Relaxed structures from a DFT study of Zr on Rh's site at the 1/2⟨110⟩ 60° dislocation in Rh (Fm-3m)

They can include metastable forms and reference structures, such as a clean host or a free molecule. Learned potentials proposed many of the starting structures, and made any amorphous part.

The defect in the dipole's cell (Rh629Zr), relaxed in PBEsol with the first 426 atoms held:
630
Lattice="40.6923 0 -0.6684 1.2043 26.2167 0.6924 0 0 8.0214" pbc="T T T"
Rh 39.639 9.877 -0.299
Rh 22.783 5.244 -0.15
Rh 38.204 7.618 -0.202
Rh 35.098 9.699 -0.171
Rh 36.579 11.949 -0.233
Rh 33.527 14.043 -0.163
Rh 33.828 0.95 -0.06
Rh 30.61 3.037 -0.112
Rh 35.337 3.162 -0.056
Rh 27.461 5.187 -0.125
Rh 32.133 5.243 -0.098
Rh 36.815 5.379 -0.078
Rh 24.398 7.395 -0.107
Rh 29.011 7.377 -0.102
Rh 19.806 7.525 -0.113
Rh 33.62 7.463 -0.122
Rh 25.966 9.565 -0.075
Rh 30.534 9.587 -0.102
Rh 21.406 9.667 -0.066
Rh 32.038 11.811 -0.119
Rh 38.6 1.124 0.007
Rh 40.088 3.338 0.003
Rh 2.021 7.829 0.24
Rh 33.509 24.956 0.602
Rh 0.868 5.543 0.703
Rh 35.343 20.712 0.672
Rh 36.815 22.917 0.705
Rh 38.303 25.131 0.701
Rh 2.701 1.299 0.774
Rh 40.088 20.876 0.786
Rh 41.566 23.092 0.764
Rh 7.524 1.367 0.937
Rh 4.237 3.482 0.891
Rh 40.325 14.306 0.942
Rh 38.699 18.637 0.91
Rh 12.33 1.321 1.006
Rh 9.119 3.534 1.036
Rh 40.47 7.722 1.049
Rh 38.845 12.043 1.031
Rh 37.264 16.377 1.008
Rh 13.991 3.427 1.091
Rh 5.761 5.64 1.101
Rh 37.373 9.78 1.11
Rh 35.793 14.118 1.095
Rh 34.191 18.426 1.138
Rh 31.446 0.884 1.229
Rh 28.246 3.013 1.191
Rh 25.124 5.201 1.198
Rh 29.797 5.202 1.227
Rh 20.435 5.313 1.179
Rh 34.471 5.305 1.249
Rh 15.682 5.508 1.171
Rh 10.679 5.668 1.161
Rh 22.096 7.448 1.227
Rh 26.704 7.371 1.234
Rh 31.317 7.41 1.23
Rh 35.918 7.533 1.186
Rh 17.535 7.624 1.223
Rh 13.092 7.872 1.235
Rh 32.817 9.634 1.207
Rh 34.31 11.87 1.167
Rh 36.211 1.033 1.312
Rh 32.972 3.09 1.255
Rh 37.709 3.246 1.306
Rh 39.172 5.462 1.281
Rh 8.712 7.89 1.279
Rh 23.683 9.601 1.267
Rh 28.251 9.561 1.252
Rh 19.139 9.757 1.275
Rh 14.644 9.988 1.295
Rh 10.167 10.113 1.344
Rh 29.769 11.771 1.255
Rh 16.198 12.118 1.341
Rh 4.257 7.856 1.431
Rh 5.706 10.07 1.444
Rh 7.198 12.293 1.428
Rh 11.697 12.292 1.371
Rh 13.247 14.443 1.402
Rh 8.709 14.504 1.432
Rh 2.382 25.305 1.436
Rh 2.685 12.212 1.54
Rh 4.172 14.444 1.496
Rh 1.112 16.556 1.548
Rh 5.676 16.668 1.478
Rh 10.244 16.691 1.451
Rh 2.59 18.792 1.498
Rh 7.199 18.879 1.478
Rh 11.812 18.861 1.483
Rh 4.077 21.012 1.474
Rh 8.749 21.069 1.501
Rh 5.6 23.218 1.488
Rh 7.151 25.407 1.544
Rh 1.209 9.975 1.613
Rh 10.326 23.24 1.551
Rh 11.919 25.398 1.622
Rh 34.413 22.821 1.972
Rh 35.906 25.035 1.999
Rh 0.304 1.219 2.051
Rh 1.797 3.434 2.077
Rh 37.731 20.793 2.1
Rh 39.194 23.009 2.075
Rh 40.692 25.222 2.07
Rh 5.11 1.342 2.204
Rh 40.986 18.722 2.196
Rh 9.931 1.367 2.315
Rh 6.673 3.512 2.323
Rh 3.327 5.594 2.303
Rh 41.111 12.137 2.288
Rh 39.531 16.474 2.272
Rh 36.434 18.532 2.334
Rh 11.568 3.517 2.406
Rh 39.639 9.877 2.374
Rh 36.579 11.949 2.441
Rh 38.059 14.212 2.351
Rh 35.003 16.28 2.438
Rh 22.783 5.244 2.524
Rh 27.461 5.187 2.549
Rh 18.073 5.403 2.511
Rh 13.223 5.612 2.504
Rh 8.193 5.663 2.482
Rh 38.204 7.618 2.472
Rh 35.098 9.699 2.502
Rh 33.527 14.043 2.511
Rh 33.828 0.95 2.613
Rh 30.61 3.037 2.562
Rh 35.337 3.162 2.617
Rh 32.133 5.243 2.576
Rh 36.815 5.379 2.596
Rh 24.398 7.395 2.567
Rh 29.011 7.377 2.572
Rh 19.806 7.525 2.561
Rh 33.62 7.463 2.552
Rh 15.296 7.746 2.563
Rh 10.905 7.923 2.589
Rh 25.966 9.565 2.599
Rh 30.534 9.587 2.572
Rh 21.406 9.667 2.608
Rh 16.886 9.868 2.619
Rh 32.038 11.811 2.554
Rh 38.6 1.124 2.681
Rh 40.088 3.338 2.677
Rh 6.492 7.859 2.666
Rh 7.936 10.096 2.723
Rh 12.404 10.082 2.652
Rh 13.949 12.223 2.691
Rh 9.446 12.31 2.731
Rh 4.946 12.263 2.812
Rh 6.442 14.485 2.795
Rh 10.978 14.492 2.751
Rh 3.393 16.621 2.843
Rh 7.96 16.694 2.798
Rh 12.528 16.655 2.783
Rh 4.893 18.845 2.82
Rh 9.506 18.885 2.816
Rh 1.739 20.95 2.801
Rh 6.413 21.054 2.822
Rh 3.238 23.165 2.794
Rh 4.764 25.371 2.82
Rh 2.021 7.829 2.913
Rh 3.464 10.04 2.855
Rh 1.901 14.385 2.884
Rh 11.086 21.055 2.852
Rh 7.963 23.243 2.859
Rh 12.687 23.206 2.908
Rh 9.538 25.418 2.928
Rh 35.343 20.712 3.346
Rh 33.509 24.956 3.276
Rh 2.701 1.299 3.447
Rh 0.868 5.543 3.376
Rh 36.815 22.917 3.379
Rh 41.566 23.092 3.438
Rh 38.303 25.131 3.375
Rh 40.088 20.876 3.459
Rh 7.524 1.367 3.611
Rh 4.237 3.482 3.565
Rh 40.325 14.306 3.616
Rh 38.699 18.637 3.584
Rh 12.33 1.321 3.679
Rh 9.119 3.534 3.71
Rh 40.47 7.722 3.722
Rh 38.845 12.043 3.705
Rh 37.264 16.377 3.682
Rh 13.991 3.427 3.765
Rh 15.682 5.508 3.845
Rh 5.761 5.64 3.775
Rh 10.679 5.668 3.835
Rh 37.373 9.78 3.784
Rh 34.31 11.87 3.84
Rh 35.793 14.118 3.769
Rh 34.191 18.426 3.811
Rh 31.446 0.884 3.903
Rh 28.247 3.013 3.864
Rh 32.972 3.09 3.929
Rh 25.124 5.201 3.871
Rh 29.797 5.202 3.901
Rh 20.435 5.313 3.852
Rh 34.471 5.305 3.923
Rh 22.096 7.448 3.901
Rh 26.704 7.371 3.908
Rh 31.317 7.41 3.904
Rh 35.918 7.533 3.86
Rh 17.535 7.624 3.897
Rh 13.092 7.872 3.909
Rh 23.683 9.601 3.941
Rh 28.251 9.561 3.926
Rh 32.817 9.634 3.881
Rh 19.139 9.757 3.949
Rh 29.769 11.771 3.929
Rh 36.211 1.033 3.985
Rh 37.709 3.246 3.98
Rh 39.172 5.462 3.955
Rh 8.712 7.89 3.953
Rh 14.644 9.988 3.969
Rh 10.167 10.113 4.018
Rh 16.198 12.118 4.015
Rh 11.697 12.292 4.044
Rh 4.257 7.856 4.105
Rh 5.706 10.07 4.117
Rh 7.198 12.293 4.102
Rh 13.247 14.443 4.076
Rh 8.709 14.504 4.106
Rh 10.244 16.691 4.125
Rh 4.077 21.012 4.148
Rh 2.382 25.305 4.11
Rh 2.685 12.212 4.213
Rh 4.172 14.444 4.17
Rh 1.112 16.556 4.222
Rh 5.676 16.668 4.152
Rh 2.59 18.792 4.172
Rh 7.199 18.879 4.152
Rh 11.812 18.861 4.156
Rh 8.749 21.069 4.175
Rh 5.6 23.218 4.161
Rh 10.326 23.24 4.225
Rh 7.151 25.407 4.217
Rh 1.209 9.975 4.286
Rh 11.919 25.398 4.295
Rh 34.413 22.821 4.646
Rh 0.304 1.219 4.725
Rh 39.194 23.009 4.749
Rh 35.906 25.035 4.672
Rh 40.692 25.222 4.744
Rh 1.797 3.434 4.751
Rh 37.731 20.793 4.774
Rh 5.11 1.342 4.877
Rh 39.531 16.474 4.946
Rh 40.986 18.722 4.87
Rh 9.931 1.367 4.989
Rh 6.672 3.512 4.996
Rh 3.327 5.594 4.977
Rh 39.639 9.877 5.048
Rh 41.111 12.137 4.962
Rh 38.059 14.212 5.025
Rh 36.434 18.532 5.008
Rh 11.568 3.517 5.079
Rh 38.204 7.618 5.146
Rh 36.579 11.949 5.114
Rh 35.003 16.28 5.112
Rh 30.61 3.037 5.236
Rh 22.783 5.244 5.198
Rh 27.461 5.187 5.223
Rh 32.133 5.243 5.25
Rh 18.073 5.403 5.184
Rh 13.223 5.612 5.177
Rh 8.193 5.663 5.156
Rh 24.398 7.395 5.241
Rh 29.011 7.377 5.246
Rh 19.806 7.525 5.234
Rh 33.62 7.463 5.226
Rh 15.296 7.746 5.237
Rh 30.534 9.587 5.246
Rh 35.098 9.699 5.176
Rh 32.038 11.811 5.228
Rh 33.527 14.043 5.185
Rh 33.828 0.95 5.287
Rh 35.337 3.162 5.291
Rh 40.088 3.338 5.35
Rh 36.815 5.379 5.27
Rh 6.492 7.859 5.34
Rh 10.905 7.923 5.263
Rh 25.966 9.565 5.272
Rh 21.406 9.667 5.282
Rh 16.886 9.868 5.293
Rh 12.404 10.082 5.325
Rh 38.6 1.124 5.354
Rh 7.936 10.096 5.397
Rh 13.949 12.223 5.365
Rh 9.446 12.31 5.404
Rh 10.978 14.492 5.425
Rh 3.464 10.04 5.529
Rh 4.946 12.263 5.486
Rh 6.442 14.485 5.469
Rh 3.393 16.621 5.517
Rh 7.96 16.694 5.472
Rh 12.528 16.655 5.456
Rh 4.893 18.845 5.494
Rh 9.506 18.885 5.49
Rh 1.739 20.95 5.475
Rh 6.413 21.054 5.496
Rh 11.086 21.055 5.526
Rh 3.238 23.165 5.468
Rh 7.963 23.243 5.533
Rh 4.764 25.371 5.494
Rh 2.021 7.829 5.587
Rh 1.901 14.385 5.557
Rh 12.687 23.206 5.582
Rh 9.538 25.418 5.602
Rh 33.509 24.956 5.95
Rh 0.868 5.543 6.05
Rh 35.343 20.712 6.02
Rh 38.303 25.131 6.049
Rh 2.701 1.299 6.121
Rh 40.088 20.876 6.133
Rh 36.815 22.917 6.052
Rh 41.566 23.092 6.112
Rh 4.237 3.482 6.239
Rh 7.524 1.367 6.284
Rh 40.325 14.306 6.29
Rh 38.699 18.637 6.258
Rh 12.33 1.321 6.353
Rh 13.991 3.427 6.438
Rh 9.119 3.534 6.383
Rh 5.761 5.64 6.449
Rh 40.47 7.722 6.396
Rh 38.845 12.043 6.378
Rh 35.793 14.118 6.442
Rh 37.264 16.377 6.356
Rh 28.247 3.013 6.538
Rh 25.124 5.201 6.545
Rh 20.435 5.313 6.526
Rh 15.682 5.508 6.518
Rh 10.679 5.668 6.509
Rh 35.918 7.533 6.533
Rh 37.373 9.78 6.457
Rh 34.31 11.87 6.514
Rh 34.191 18.426 6.485
Rh 31.446 0.884 6.576
Rh 32.972 3.09 6.603
Rh 29.797 5.202 6.575
Rh 34.471 5.305 6.596
Rh 39.172 5.462 6.629
Rh 22.096 7.448 6.574
Rh 26.704 7.371 6.581
Rh 31.317 7.41 6.577
Rh 17.535 7.624 6.571
Rh 8.712 7.89 6.627
Rh 13.092 7.872 6.583
Rh 23.683 9.601 6.614
Rh 28.251 9.561 6.599
Rh 32.817 9.634 6.554
Rh 19.139 9.757 6.622
Rh 14.644 9.988 6.643
Rh 29.769 11.771 6.602
Rh 36.211 1.033 6.659
Rh 37.709 3.246 6.654
Rh 10.167 10.113 6.691
Rh 16.198 12.118 6.689
Rh 11.697 12.292 6.718
Rh 4.257 7.856 6.778
Rh 5.706 10.071 6.791
Rh 7.198 12.293 6.775
Rh 4.172 14.444 6.843
Rh 13.247 14.443 6.75
Rh 8.709 14.504 6.78
Rh 5.676 16.668 6.826
Rh 10.244 16.691 6.799
Rh 2.59 18.792 6.846
Rh 7.199 18.879 6.826
Rh 11.812 18.861 6.83
Rh 4.077 21.012 6.821
Rh 8.749 21.069 6.848
Rh 5.6 23.218 6.835
Rh 2.382 25.305 6.784
Rh 2.685 12.212 6.887
Rh 1.112 16.556 6.895
Rh 10.326 23.24 6.898
Rh 7.151 25.407 6.891
Rh 1.209 9.975 6.96
Rh 11.919 25.398 6.969
Rh 34.413 22.821 7.319
Rh 35.906 25.035 7.346
Rh 0.304 1.219 7.398
Rh 1.797 3.434 7.424
Rh 37.731 20.793 7.447
Rh 39.194 23.009 7.422
Rh 40.692 25.222 7.417
Rh 40.986 18.722 7.544
Rh 5.11 1.342 7.551
Rh 41.111 12.137 7.635
Rh 39.531 16.474 7.62
Rh 9.931 1.367 7.662
Rh 6.672 3.512 7.67
Rh 3.327 5.594 7.651
Rh 38.059 14.212 7.698
Rh 36.434 18.532 7.681
Rh 11.568 3.517 7.753
Rh 8.193 5.663 7.829
Rh 35.003 16.28 7.785
Rh 18.073 5.403 7.858
Rh 13.223 5.612 7.851
Rh 15.296 7.746 7.911
Rh 10.905 7.924 7.936
Rh 6.492 7.859 8.014
Rh 16.886 9.868 7.967
Rh 12.404 10.082 7.999
Rh 13.949 12.223 8.038
Rh 7.936 10.096 8.07
Rh 9.446 12.31 8.078
Rh 6.442 14.485 8.143
Rh 10.978 14.492 8.1
Rh 7.96 16.694 8.146
Rh 12.528 16.655 8.131
Rh 1.739 20.95 8.149
Rh 3.238 23.165 8.142
Rh 3.464 10.04 8.202
Rh 4.946 12.263 8.16
Rh 1.901 14.385 8.232
Rh 3.393 16.621 8.191
Rh 4.893 18.845 8.168
Rh 9.506 18.885 8.164
Rh 6.413 21.054 8.171
Rh 11.086 21.055 8.2
Rh 7.963 23.243 8.207
Rh 4.764 25.371 8.168
Rh 12.687 23.206 8.256
Rh 9.538 25.418 8.276
Rh 19.524 1.011 -0.282
Rh 24.292 0.862 -0.241
Rh 29.066 0.855 -0.164
Rh 25.886 3.019 -0.173
Rh 21.158 3.115 -0.209
Rh 27.502 11.753 -0.057
Rh 29.012 13.966 -0.053
Rh 22.964 11.807 -0.028
Rh 24.515 13.951 0
Rh 26.035 16.153 0.028
Rh 27.484 18.38 0.097
Rh 23.091 18.304 0.168
Rh 25.627 20.6 0.238
Rh 30.468 20.616 0.282
Rh 22.217 22.838 0.301
Rh 27.124 22.737 0.355
Rh 23.889 24.934 0.375
Rh 28.705 24.9 0.449
Rh 31.984 22.775 0.491
Rh 17.128 1.119 1.041
Rh 26.675 0.841 1.126
Rh 21.914 0.918 1.073
Rh 23.524 3.051 1.144
Rh 18.782 3.204 1.117
Rh 31.265 13.992 1.236
Rh 32.745 16.214 1.194
Rh 25.236 11.76 1.298
Rh 20.698 11.889 1.32
Rh 26.764 13.95 1.316
Rh 28.269 16.166 1.323
Rh 22.257 14.015 1.357
Rh 17.761 14.251 1.383
Rh 23.812 16.123 1.403
Rh 19.319 16.385 1.429
Rh 14.802 16.588 1.442
Rh 29.716 18.393 1.379
Rh 25.284 18.342 1.458
Rh 20.907 18.513 1.484
Rh 16.398 18.729 1.488
Rh 23.002 20.612 1.534
Rh 13.425 21.012 1.528
Rh 28.077 20.598 1.582
Rh 18.105 20.854 1.551
Rh 24.642 22.724 1.646
Rh 19.821 22.94 1.613
Rh 15.051 23.143 1.586
Rh 29.563 22.755 1.738
Rh 26.286 24.888 1.742
Rh 21.471 25.046 1.705
Rh 16.686 25.249 1.659
Rh 32.891 20.659 1.754
Rh 31.109 24.919 1.851
Rh 24.292 0.858 2.431
Rh 19.525 1.008 2.394
Rh 14.731 1.228 2.364
Rh 16.392 3.313 2.442
Rh 29.062 0.852 2.508
Rh 25.885 3.017 2.5
Rh 21.157 3.117 2.465
Rh 22.964 11.805 2.647
Rh 27.503 11.754 2.617
Rh 29.013 13.965 2.62
Rh 30.502 16.184 2.604
Rh 31.954 18.395 2.617
Rh 18.444 11.998 2.666
Rh 24.516 13.953 2.677
Rh 20.008 14.133 2.708
Rh 15.508 14.359 2.73
Rh 26.045 16.15 2.703
Rh 21.561 16.255 2.752
Rh 17.068 16.497 2.774
Rh 23.108 18.351 2.814
Rh 27.49 18.377 2.77
Rh 18.669 18.631 2.827
Rh 14.11 18.807 2.823
Rh 25.582 20.589 2.89
Rh 20.52 20.746 2.881
Rh 15.769 20.944 2.872
Rh 17.428 23.055 2.936
Rh 30.473 20.617 2.957
Rh 27.112 22.724 3.026
Rh 22.223 22.818 2.964
Rh 19.074 25.142 3.012
Rh 14.3 25.34 2.98
Rh 23.883 24.926 3.05
Rh 28.695 24.894 3.12
Rh 31.988 22.777 3.165
Rh 21.915 0.917 3.748
Rh 17.128 1.118 3.717
Rh 26.675 0.841 3.798
Rh 23.524 3.051 3.817
Rh 18.781 3.206 3.788
Rh 31.265 13.992 3.911
Rh 32.745 16.214 3.868
Rh 25.235 11.76 3.97
Rh 20.698 11.89 3.992
Rh 26.764 13.95 3.992
Rh 22.256 14.017 4.031
Rh 28.27 16.166 3.999
Rh 17.761 14.251 4.056
Rh 23.813 16.129 4.054
Rh 19.318 16.384 4.103
Rh 14.803 16.588 4.116
Rh 25.286 18.343 4.137
Rh 29.717 18.393 4.055
Rh 20.906 18.513 4.165
Rh 16.397 18.729 4.163
Rh 23.002 20.611 4.227
Rh 28.082 20.596 4.239
Rh 18.106 20.852 4.205
Rh 13.425 21.012 4.199
Rh 24.644 22.725 4.33
Rh 19.821 22.939 4.281
Rh 15.051 23.143 4.261
Rh 16.686 25.248 4.335
Rh 32.893 20.659 4.428
Rh 29.565 22.756 4.411
Rh 26.284 24.889 4.417
Rh 21.468 25.049 4.355
Rh 31.111 24.919 4.524
Rh 14.731 1.228 5.038
Rh 24.291 0.862 5.104
Rh 19.523 1.012 5.07
Rh 21.158 3.115 5.139
Rh 16.393 3.313 5.116
Rh 29.067 0.855 5.182
Rh 25.886 3.019 5.174
Rh 22.964 11.807 5.321
Rh 27.502 11.753 5.291
Rh 18.443 11.995 5.339
Rh 29.012 13.966 5.294
Rh 30.502 16.185 5.279
Rh 31.953 18.396 5.291
Rh 24.514 13.952 5.353
Rh 20.005 14.126 5.381
Rh 15.508 14.359 5.404
Rh 21.554 16.24 5.426
Rh 26.036 16.153 5.379
Rh 17.066 16.498 5.448
Rh 23.093 18.298 5.446
Rh 27.485 18.383 5.446
Rh 18.67 18.632 5.501
Rh 14.111 18.808 5.498
Rh 25.636 20.601 5.544
Rh 15.767 20.944 5.547
Rh 30.468 20.616 5.63
Rh 20.496 20.745 5.551
Rh 22.216 22.838 5.636
Rh 17.43 23.05 5.61
Rh 27.132 22.74 5.696
Rh 23.887 24.934 5.724
Rh 19.082 25.139 5.686
Rh 14.299 25.339 5.654
Rh 31.982 22.776 5.838
Rh 28.709 24.901 5.792
Rh 21.912 0.915 6.421
Rh 17.131 1.117 6.39
Rh 26.68 0.845 6.473
Rh 23.524 3.051 6.491
Rh 18.781 3.206 6.463
Rh 32.746 16.214 6.542
Rh 25.235 11.759 6.645
Rh 31.265 13.992 6.584
Rh 20.698 11.891 6.667
Rh 26.764 13.95 6.665
Rh 22.257 14.022 6.705
Rh 17.76 14.249 6.73
Rh 23.803 16.159 6.743
Rh 28.267 16.166 6.672
Rh 29.714 18.398 6.73
Rh 19.311 16.37 6.775
Rh 14.803 16.589 6.79
Rh 25.273 18.376 6.81
Rh 20.909 18.502 6.834
Rh 16.403 18.732 6.837
Zr 23.079 20.606 6.888
Rh 28.045 20.601 6.921
Rh 18.134 20.854 6.888
Rh 13.424 21.012 6.874
Rh 15.053 23.142 6.935
Rh 24.708 22.765 7.005
Rh 19.833 22.938 6.957
Rh 21.484 25.029 7.04
Rh 16.687 25.248 7.007
Rh 32.89 20.66 7.101
Rh 29.555 22.751 7.084
Rh 26.33 24.925 7.094
Rh 31.109 24.918 7.199
Rh 14.731 1.228 7.711
Rh 16.393 3.314 7.789
Rh 18.443 11.995 8.014
Rh 30.502 16.185 7.951
Rh 31.953 18.396 7.965
Rh 20.006 14.125 8.056
Rh 15.508 14.359 8.078
Rh 21.553 16.238 8.098
Rh 17.067 16.498 8.122
Rh 18.67 18.632 8.175
Rh 14.112 18.808 8.171
Rh 20.5 20.747 8.234
Rh 15.768 20.944 8.217
Rh 17.431 23.05 8.283
Rh 14.299 25.34 8.328
Rh 19.083 25.139 8.359
